Relaxed structures from a DFT study of pyrrole adsorbed on amorphous SiO2 with 2.1 OSiMe3 and 2.1 OH per nm²

They can include metastable forms and reference structures, such as a clean host or a free molecule. Learned potentials proposed many of the starting structures, and made any amorphous part.

A slab (C13H41NO60Si32), relaxed in r2SCAN+rVV10 with the first 34 atoms held:
147
Lattice="12.0481 0 0 -0.1842 12.0409 0 0 0 35" pbc="T T F"
H 6.495 8.504 5
H 1.397 2.37 5.221
H 5.891 4.253 5.189
H 11.44 11.547 5.236
O 0.269 11.591 5.618
O 0.771 2.226 5.933
O 8.161 3.645 6.092
H 10.633 4.226 6.212
Si 6.606 3.958 6.436
Si 6.571 8.685 6.449
Si 0.771 0.764 6.654
O 7.192 10.182 6.744
H 2.94 4.14 6.884
Si 9.444 3.98 7.027
O 5.941 2.668 7.147
O 7.549 7.546 7.092
O 5.076 8.57 7.086
O 2.237 0.405 7.21
O 6.488 5.182 7.481
O 9.145 0.083 7.704
O 11.695 0.874 7.784
O 9.067 5.368 7.81
O 3.884 10.753 7.875
O 9.703 2.679 7.951
Si 7.654 6.183 7.968
Si 7.948 10.878 8
Si 3.326 0.06 8.346
Si 10.2 1.178 8.301
Si 4.285 9.267 8.312
O 8.806 9.659 8.647
O 2.967 8.441 8.835
O 6.863 11.426 9.101
O 5.329 9.28 9.562
O 2.308 11.819 9.685
Si 3.012 4.299 8.332
O 3.013 5.895 8.467
O 4.47 1.164 8.66
Si 5.364 2.516 8.666
O 4.381 3.746 8.987
O 1.803 3.61 9.165
O 7.307 6.465 9.516
Si 2.853 7.024 9.579
O 6.532 2.622 9.796
O 10.345 1.095 9.903
Si 9.179 9.468 10.218
O 1.414 6.799 10.294
O 10.666 10.004 10.467
O 11.728 3.273 10.556
O 4.134 7.034 10.587
Si 1.293 3.321 10.678
Si 7.096 11.504 10.7
O 9.043 3.169 10.768
O 8.997 7.963 10.752
Si 10.452 2.358 10.929
Si 4.98 8.394 10.919
Si 7.604 2.446 11.003
Si 7.665 7.055 10.97
Si 2 0.3 11.129
O 7.954 0.867 11.051
O 8.148 10.352 11.109
O 1.968 1.933 11.221
O 0.307 11.839 11.323
O 6.412 7.952 11.526
O 1.674 4.582 11.663
O 5.829 11.349 11.697
Si 1.154 6.129 11.752
Si 11.423 10.61 11.755
O 3.997 9.257 11.873
O 7.98 5.892 12.022
O 11.68 6.18 12.322
O 0.301 9.385 12.267
O 2.731 11.616 12.263
O 10.755 1.804 12.408
O 7.084 2.792 12.497
O 1.921 7.173 12.755
O 10.348 11.214 12.826
Si 3.361 10.285 12.949
H 7.848 10.208 13.235
Si 1.138 8.496 13.33
Si 5.93 11.351 13.344
Si 10.288 0.677 13.462
Si 8.513 5.701 13.543
O 9.254 4.251 13.567
O 8.74 0.996 13.787
Si 7.39 1.906 13.847
O 7.123 10.379 13.848
O 6.192 0.805 13.908
Si 11.239 6.564 13.864
O 9.651 6.845 13.878
O 2.284 9.494 13.886
O 4.553 10.736 13.937
H 9.885 4.124 14.284
O 0.015 7.904 14.345
O 7.29 5.832 14.579
O 11.173 0.778 14.796
H 1.935 3.413 14.803
O 11.605 5.355 14.858
O 7.35 2.775 15.178
H 5.509 9.249 15.231
H 4.351 3.417 15.294
H 7.287 6.533 15.253
H 0.509 2.576 15.408
H 10.331 9.783 15.354
H 2.499 6.317 15.491
C 1.283 3.298 15.673
H 5.15 4.937 15.725
H 1.168 10.841 15.733
H 7.907 8.808 15.752
H 8.961 10.788 15.85
N 5.797 8.652 15.989
C 4.898 3.938 16.084
Si 0.544 4.934 16.134
C 9.98 10.489 16.112
Si 11.078 11.984 16.235
C 7.096 8.367 16.304
C 1.86 6.225 16.373
H 1.637 0.354 16.515
H 5.288 0.781 16.544
H 1.885 2.881 16.484
Si 6.425 2.986 16.541
C 0.806 11.516 16.512
H 1.427 7.204 16.589
C 4.955 8.011 16.849
H 3.888 8.111 16.753
H 4.228 4.04 16.941
H 9.929 9.958 17.066
C 5.969 1.308 17.216
H 2.508 5.949 17.209
H 9.652 1.47 17.293
H 7.924 4.789 17.274
H 6.852 0.678 17.356
C 7.082 7.52 17.395
H 10.628 4.196 17.454
H 0.927 11.007 17.472
C 10.639 1.084 17.565
C 11.487 4.846 17.629
H 11.305 1.936 17.711
C 5.724 7.293 17.738
C 7.496 3.906 17.751
H 11.104 5.839 17.878
H 7.952 7.128 17.898
H 8.313 3.28 18.12
H 5.476 1.4 18.188
H 10.543 0.566 18.522
H -0.029 4.468 18.505
H 5.353 6.677 18.541
H 6.92 4.243 18.616

A slab (C13H41NO60Si32), relaxed in r2SCAN+rVV10 with the first 34 atoms held:
147
Lattice="12.0481 0 0 -0.1842 12.0409 0 0 0 35" pbc="T T F"
H 6.495 8.504 5
H 1.397 2.37 5.221
H 5.891 4.253 5.189
H 11.44 11.547 5.236
O 0.269 11.591 5.618
O 0.771 2.226 5.933
O 8.161 3.645 6.092
H 10.633 4.226 6.212
Si 6.606 3.958 6.436
Si 6.571 8.685 6.449
Si 0.771 0.764 6.654
O 7.192 10.182 6.744
H 2.94 4.14 6.884
Si 9.444 3.98 7.027
O 5.941 2.668 7.147
O 7.549 7.546 7.092
O 5.076 8.57 7.086
O 2.237 0.405 7.21
O 6.488 5.182 7.481
O 9.145 0.083 7.704
O 11.695 0.874 7.784
O 9.067 5.368 7.81
O 3.884 10.753 7.875
O 9.703 2.679 7.951
Si 7.654 6.183 7.968
Si 7.948 10.878 8
Si 3.326 0.06 8.346
Si 10.2 1.178 8.301
Si 4.285 9.267 8.312
O 8.806 9.659 8.647
O 2.967 8.441 8.835
O 6.863 11.426 9.101
O 5.329 9.28 9.562
O 2.308 11.819 9.685
Si 3.013 4.299 8.332
O 3.019 5.895 8.464
O 4.471 1.163 8.66
Si 5.364 2.515 8.665
O 4.38 3.744 8.988
O 1.802 3.613 9.165
O 7.308 6.464 9.516
Si 2.853 7.023 9.577
O 6.535 2.623 9.792
O 10.345 1.096 9.903
Si 9.177 9.47 10.219
O 1.408 6.795 10.282
O 10.662 10.008 10.468
O 11.729 3.271 10.558
O 4.13 7.035 10.588
Si 1.293 3.322 10.678
Si 7.094 11.507 10.7
O 9.045 3.17 10.772
O 8.997 7.965 10.753
Si 10.453 2.356 10.932
Si 4.98 8.393 10.921
O 7.956 0.87 11.047
Si 7.605 2.448 11
Si 7.666 7.054 10.97
Si 1.998 0.3 11.129
O 8.144 10.353 11.11
O 1.97 1.934 11.219
O 0.303 11.844 11.321
O 6.412 7.949 11.525
O 1.671 4.585 11.661
Si 1.148 6.131 11.743
O 5.829 11.36 11.699
Si 11.419 10.616 11.756
O 4.002 9.261 11.873
O 7.992 5.89 12.018
O 11.675 6.181 12.32
O 0.294 9.392 12.271
O 2.724 11.614 12.261
O 10.754 1.805 12.414
O 7.078 2.797 12.49
O 1.917 7.18 12.739
O 10.34 11.218 12.825
Si 3.363 10.286 12.951
H 7.845 10.229 13.198
Si 1.136 8.499 13.326
Si 5.917 11.363 13.347
Si 10.277 0.678 13.465
Si 8.51 5.705 13.544
O 9.248 4.253 13.588
O 8.729 1.003 13.782
Si 7.382 1.918 13.845
O 7.136 10.399 13.832
O 6.188 0.814 13.916
Si 11.247 6.558 13.868
O 9.656 6.834 13.9
O 2.284 9.493 13.883
O 4.547 10.75 13.937
H 9.91 4.144 14.28
O 0.019 7.901 14.344
H 1.967 3.409 14.48
O 7.247 5.882 14.523
O 11.145 0.767 14.811
O 11.622 5.349 14.858
H 0.599 2.547 15.184
O 7.338 2.803 15.164
H 2.598 6.295 15.214
H 6.758 9.197 15.243
H 7.318 6.398 15.341
H 10.374 9.718 15.315
C 1.393 3.264 15.4
H 4.385 3.462 15.6
H 1.209 10.861 15.656
H 8.986 10.668 15.869
Si 0.706 4.881 15.995
N 6.501 8.629 16.042
H 4.386 8.834 15.951
H 2.063 2.823 16.141
H 5.224 4.947 16.062
C 2.045 6.162 16.147
C 10.025 10.406 16.088
Si 11.09 11.928 16.219
C 5.006 3.923 16.372
H 1.637 0.35 16.498
H 1.651 7.133 16.456
C 5.226 8.396 16.465
C 0.831 11.494 16.462
H 5.419 0.743 16.629
Si 6.562 2.942 16.621
H 8.45 8.049 16.69
C 7.387 7.953 16.841
H 2.771 5.839 16.896
H 10.034 9.869 17.041
H 7.055 0.594 17.27
C 6.168 1.233 17.255
H 4.42 3.964 17.294
H 8.091 4.748 17.317
H 9.623 1.267 17.412
H 0.972 10.952 17.4
H 10.929 4.105 17.479
C 10.657 0.969 17.599
C 11.817 4.729 17.596
C 5.288 7.563 17.561
H 11.259 1.875 17.694
C 7.749 3.811 17.762
C 6.655 7.282 17.801
H 11.484 5.713 17.937
H 8.624 3.194 17.978
H 4.445 7.202 18.127
H 5.777 1.273 18.275
H 0.384 4.295 18.389
H 10.687 0.447 18.558
H 7.063 6.674 18.591
H 7.271 4.053 18.714

A slab (C13H41NO60Si32), relaxed in r2SCAN+rVV10 with the first 34 atoms held:
147
Lattice="12.0481 0 0 -0.1842 12.0409 0 0 0 35" pbc="T T F"
H 6.495 8.504 5
H 1.397 2.37 5.221
H 5.891 4.253 5.189
H 11.44 11.547 5.236
O 0.269 11.591 5.618
O 0.771 2.226 5.933
O 8.161 3.645 6.092
H 10.633 4.226 6.212
Si 6.606 3.958 6.436
Si 6.571 8.685 6.449
Si 0.771 0.764 6.654
O 7.192 10.182 6.744
H 2.94 4.14 6.884
Si 9.444 3.98 7.027
O 5.941 2.668 7.147
O 7.549 7.546 7.092
O 5.076 8.57 7.086
O 2.237 0.405 7.21
O 6.488 5.182 7.481
O 9.145 0.083 7.704
O 11.695 0.874 7.784
O 9.067 5.368 7.81
O 3.884 10.753 7.875
O 9.703 2.679 7.951
Si 7.654 6.183 7.968
Si 7.948 10.878 8
Si 3.326 0.06 8.346
Si 10.2 1.178 8.301
Si 4.285 9.267 8.312
O 8.806 9.659 8.647
O 2.967 8.441 8.835
O 6.863 11.426 9.101
O 5.329 9.28 9.562
O 2.308 11.819 9.685
Si 3.01 4.3 8.332
O 3.017 5.896 8.461
O 4.473 1.162 8.661
Si 5.362 2.516 8.665
O 4.378 3.743 8.988
O 1.798 3.615 9.165
O 7.318 6.455 9.522
Si 2.854 7.022 9.577
O 6.533 2.624 9.796
O 10.332 1.093 9.904
Si 9.189 9.471 10.215
O 1.414 6.797 10.286
O 10.671 10.02 10.455
O 11.729 3.256 10.561
O 4.139 7.029 10.581
Si 1.294 3.324 10.681
O 9.007 7.967 10.744
Si 7.098 11.492 10.698
O 9.041 3.168 10.794
Si 10.451 2.348 10.937
Si 4.978 8.391 10.917
Si 7.601 2.441 11.004
Si 7.673 7.063 10.973
Si 2.003 0.306 11.128
O 7.941 0.861 11.058
O 8.158 10.351 11.111
O 1.982 1.939 11.217
O 0.303 11.862 11.321
O 6.416 7.962 11.517
O 1.664 4.587 11.661
Si 1.143 6.135 11.747
Si 11.429 10.621 11.746
O 5.833 11.315 11.694
O 3.983 9.252 11.861
O 7.996 5.927 12.054
O 0.322 9.401 12.234
O 11.663 6.2 12.298
O 2.731 11.616 12.26
O 10.73 1.802 12.422
O 7.076 2.77 12.504
O 1.912 7.18 12.747
O 10.35 11.212 12.822
Si 3.349 10.275 12.943
H 7.839 10.154 13.233
Si 1.131 8.506 13.316
Si 5.912 11.302 13.337
Si 10.282 0.666 13.472
Si 8.426 5.866 13.623
O 8.724 0.973 13.801
Si 7.358 1.847 13.828
O 6.165 0.761 13.898
Si 11.247 6.578 13.852
O 9.668 6.906 13.873
O 2.272 9.5 13.885
O 7.127 10.358 13.852
O 4.542 10.707 13.935
O 9.012 4.403 13.98
O 0.002 7.94 14.325
O 7.13 6.281 14.49
H 8.502 3.92 14.651
O 11.15 0.754 14.815
O 11.713 5.392 14.806
H 4.325 3.528 14.905
O 7.293 2.737 15.168
H 6.518 9.29 15.34
H 1.929 3.44 15.367
H 5.176 4.994 15.412
H 7.223 6.703 15.357
H 10.408 9.726 15.361
H 0.395 2.618 15.631
C 4.808 4.024 15.752
H 1.18 10.893 15.804
H 8.984 10.64 15.886
H 4.161 8.678 15.95
C 1.092 3.34 16.061
C 10.028 10.411 16.122
H 2.317 6.351 16.167
N 6.278 8.732 16.15
H 4.932 0.84 16.265
Si 0.258 4.98 16.292
Si 11.047 11.964 16.255
Si 6.187 2.979 16.415
H 4.045 4.197 16.516
C 5.022 8.335 16.5
H 1.585 0.426 16.57
C 0.786 11.565 16.57
C 1.473 6.274 16.858
H 1.009 7.26 16.935
H 8.25 8.366 16.878
C 5.571 1.324 17.005
H 1.481 2.936 16.999
C 7.2 8.147 16.979
H 10.115 4.161 17.063
H 10.043 9.886 17.081
H 6.395 0.644 17.233
H 9.5 1.335 17.284
H 7.604 4.756 17.382
C 10.843 4.881 17.441
H 10.342 5.852 17.512
H 0.912 11.072 17.537
C 10.51 1.026 17.569
C 5.131 7.491 17.585
H 11.106 1.928 17.717
C 7.152 3.833 17.75
H 1.875 6.015 17.842
H 4.987 1.449 17.922
C 6.509 7.373 17.89
H 7.948 3.193 18.14
H 4.31 7.018 18.098
H 10.441 0.506 18.528
H 11.121 4.578 18.453
H 6.499 4.101 18.584
H 6.95 6.805 18.694

A slab (C13H41NO60Si32), relaxed in r2SCAN+rVV10 with the first 34 atoms held:
147
Lattice="12.0481 0 0 -0.1842 12.0409 0 0 0 35" pbc="T T F"
H 6.495 8.504 5
H 1.397 2.37 5.221
H 5.891 4.253 5.189
H 11.44 11.547 5.236
O 0.269 11.591 5.618
O 0.771 2.226 5.933
O 8.161 3.645 6.092
H 10.633 4.226 6.212
Si 6.606 3.958 6.436
Si 6.571 8.685 6.449
Si 0.771 0.764 6.654
O 7.192 10.182 6.744
H 2.94 4.14 6.884
Si 9.444 3.98 7.027
O 5.941 2.668 7.147
O 7.549 7.546 7.092
O 5.076 8.57 7.086
O 2.237 0.405 7.21
O 6.488 5.182 7.481
O 9.145 0.083 7.704
O 11.695 0.874 7.784
O 9.067 5.368 7.81
O 3.884 10.753 7.875
O 9.703 2.679 7.951
Si 7.654 6.183 7.968
Si 7.948 10.878 8
Si 3.326 0.06 8.346
Si 10.2 1.178 8.301
Si 4.285 9.267 8.312
O 8.806 9.659 8.647
O 2.967 8.441 8.835
O 6.863 11.426 9.101
O 5.329 9.28 9.562
O 2.308 11.819 9.685
Si 3.016 4.294 8.33
O 3.012 5.891 8.452
O 4.471 1.164 8.661
Si 5.364 2.515 8.665
O 4.389 3.75 8.989
O 1.816 3.583 9.157
O 7.326 6.424 9.534
Si 2.846 7.016 9.569
O 6.539 2.616 9.793
O 10.344 1.094 9.907
Si 9.203 9.482 10.218
O 1.401 6.772 10.268
O 10.675 10.033 10.527
O 11.745 3.262 10.553
O 4.137 7.019 10.567
Si 1.313 3.308 10.677
O 9.009 7.968 10.714
Si 7.104 11.489 10.699
O 9.049 3.176 10.765
Si 10.461 2.362 10.924
Si 4.964 8.391 10.905
Si 7.614 2.444 10.994
Si 7.667 7.085 10.962
Si 2.019 0.278 11.146
O 7.937 0.862 11.081
O 8.177 10.365 11.104
O 1.967 1.912 11.226
O 0.345 11.79 11.425
O 6.412 7.994 11.486
O 1.716 4.572 11.641
Si 1.171 6.115 11.744
O 5.846 11.285 11.692
O 3.973 9.233 11.855
Si 11.396 10.607 11.858
O 7.951 6.043 12.154
O 2.803 11.617 12.247
O 10.716 1.851 12.425
O 11.714 6.105 12.35
O 0.159 9.337 12.439
O 7.118 2.813 12.494
O 1.951 7.198 12.688
O 10.32 11.29 12.901
Si 3.372 10.26 12.951
Si 5.949 11.263 13.335
Si 1.149 8.45 13.389
H 8.041 10.46 13.443
Si 10.297 0.763 13.54
Si 8.265 6.424 13.72
Si 7.334 1.893 13.834
O 9.736 7.116 13.777
O 7.173 10.309 13.839
O 6.213 0.735 13.858
O 8.75 1.106 13.908
Si 11.229 6.513 13.874
O 2.263 9.516 13.864
O 4.587 10.663 13.928
H 4.128 2.748 13.97
H 4.648 4.436 14.006
H 7.176 8.402 14.041
O 7.166 7.468 14.309
H 1.967 0.248 14.37
O 0.16 7.712 14.434
C 4.325 3.597 14.63
O 8.342 5.134 14.649
H 7.752 4.366 14.71
O 11.345 5.244 14.838
O 11.177 0.913 14.861
H 11.284 9.956 15.048
O 7.046 2.849 15.101
H 3.378 3.877 15.099
H 3.175 6.39 15.245
H 5.413 7.544 15.21
C 1.854 0.395 15.445
H 2.182 1.414 15.668
N 4.638 7.84 15.791
Si 5.6 3.179 15.922
C 3.416 7.233 15.871
H 2.348 11.741 15.948
Si 0.092 0.135 15.976
C 11.457 10.387 16.034
H 10.157 2.791 16.248
H 4.903 0.824 16.255
H 1.248 3.597 16.436
Si 11.271 4.997 16.485
H 6.374 5.471 16.475
H 0.18 9.786 16.522
H 10.53 10.267 16.602
H 9.023 4.049 16.747
C 4.693 8.885 16.668
H 1.671 5.273 16.805
C 2.672 7.907 16.816
H 5.583 9.487 16.752
C 5.131 1.673 16.903
C 10.035 3.671 16.881
C 0.941 4.484 16.997
C 5.962 4.624 17.027
H 9.727 6.849 17.002
H 11.393 7.429 17.027
H 1.661 7.674 17.106
C 10.748 6.591 17.298
C 3.482 8.957 17.32
H 4.245 1.877 17.51
H 5.045 4.967 17.513
H 5.937 1.384 17.58
C 11.868 0.866 17.663
H 0.133 1.907 17.73
H 6.677 4.354 17.808
H 10.148 3.353 17.921
H 10.822 0.803 17.967
H 0.991 4.242 18.061
H 3.216 9.676 18.079
H 0.41 0.293 18.385
H 10.76 6.494 18.387

A slab (C9H36O60Si32), relaxed in r2SCAN+rVV10 with the first 34 atoms held:
137
Lattice="12.0481 0 0 -0.1842 12.0409 0 0 0 31" pbc="T T F"
H 6.495 8.504 5
H 1.397 2.37 5.221
H 5.891 4.253 5.189
H 11.44 11.547 5.236
O 0.269 11.591 5.618
O 0.771 2.226 5.933
O 8.161 3.645 6.092
H 10.633 4.226 6.212
Si 6.606 3.958 6.436
Si 6.571 8.685 6.449
Si 0.771 0.764 6.654
O 7.192 10.182 6.744
H 2.94 4.14 6.884
Si 9.444 3.98 7.027
O 5.941 2.668 7.147
O 7.549 7.546 7.092
O 5.076 8.57 7.086
O 2.237 0.405 7.21
O 6.488 5.182 7.481
O 9.145 0.083 7.704
O 11.695 0.874 7.784
O 9.067 5.368 7.81
O 3.884 10.753 7.875
O 9.703 2.679 7.951
Si 7.654 6.183 7.968
Si 7.948 10.878 8
Si 3.326 0.06 8.346
Si 10.2 1.178 8.301
Si 4.285 9.267 8.312
O 8.806 9.659 8.647
O 2.967 8.441 8.835
O 6.863 11.426 9.101
O 5.329 9.28 9.562
O 2.308 11.819 9.685
Si 3.017 4.295 8.329
O 3.019 5.892 8.449
O 4.471 1.163 8.66
Si 5.363 2.514 8.663
O 4.387 3.747 8.99
O 1.812 3.591 9.156
O 7.322 6.435 9.53
Si 2.849 7.016 9.567
O 6.539 2.611 9.787
O 10.339 1.097 9.907
Si 9.2 9.481 10.216
O 1.402 6.77 10.261
O 10.67 10.04 10.515
O 11.743 3.259 10.552
O 4.138 7.02 10.568
Si 1.311 3.31 10.675
O 9.012 7.969 10.716
Si 7.099 11.485 10.701
O 9.041 3.174 10.771
Si 10.455 2.364 10.925
Si 4.968 8.389 10.905
Si 7.607 2.438 10.993
Si 7.671 7.082 10.963
Si 2.013 0.285 11.143
O 7.936 0.857 11.081
O 8.172 10.359 11.106
O 1.979 1.919 11.222
O 0.325 11.825 11.394
O 6.414 7.987 11.495
O 1.706 4.574 11.643
Si 1.165 6.116 11.736
O 5.843 11.275 11.696
O 3.97 9.239 11.845
Si 11.391 10.635 11.835
O 7.97 6.022 12.128
O 11.708 6.124 12.341
O 2.765 11.608 12.265
O 10.709 1.861 12.429
O 0.191 9.382 12.404
O 7.087 2.796 12.486
O 1.941 7.201 12.681
Si 3.368 10.255 12.948
O 10.313 11.301 12.882
Si 5.949 11.237 13.341
Si 1.142 8.466 13.354
H 7.994 10.326 13.365
Si 10.277 0.769 13.532
H 4.193 2.729 13.687
H 4.752 4.406 13.651
Si 8.288 6.312 13.713
Si 7.309 1.885 13.83
O 9.729 7.073 13.794
O 7.154 10.266 13.839
O 6.208 0.709 13.867
O 8.735 1.12 13.909
Si 11.241 6.527 13.872
O 2.281 9.482 13.875
O 4.574 10.654 13.934
H 7.04 8.157 14.157
C 4.35 3.622 14.298
O 7.14 7.226 14.393
O 0.139 7.767 14.41
O 8.497 4.946 14.508
H 3.37 3.953 14.649
H 7.826 4.283 14.739
O 11.45 5.278 14.843
H 1.62 11.801 14.788
O 11.16 0.903 14.856
O 6.995 2.838 15.096
H 10.949 9.8 15.106
Si 5.487 3.283 15.733
C 1.384 11.986 15.837
H 1.146 3.161 16.037
C 10.786 10.339 16.039
H 2.001 0.912 16.105
H 6.145 5.645 16.127
Si 11.591 12.015 16.095
H 4.691 0.986 16.2
H 9.705 10.437 16.178
H 9.959 3.05 16.351
H 1.949 4.685 16.433
H 1.886 11.218 16.429
Si 11.547 4.948 16.467
C 1.109 4.036 16.692
C 5.802 4.808 16.74
C 4.877 1.884 16.792
H 11.163 9.706 16.847
H 9.174 4.527 16.91
C 10.083 3.93 16.986
H 0.367 7.176 17.147
H 4.883 5.121 17.242
H 10.652 7.132 17.204
H 3.941 2.162 17.284
C 11.558 6.555 17.412
H 6.553 4.62 17.511
H 5.601 1.638 17.571
C 11.366 0.768 17.724
H 1.253 3.7 17.722
H 11.808 1.759 17.82
H 10.288 0.862 17.87
H 10.192 3.594 18.02
H 11.759 0.147 18.534
H 11.589 6.369 18.489
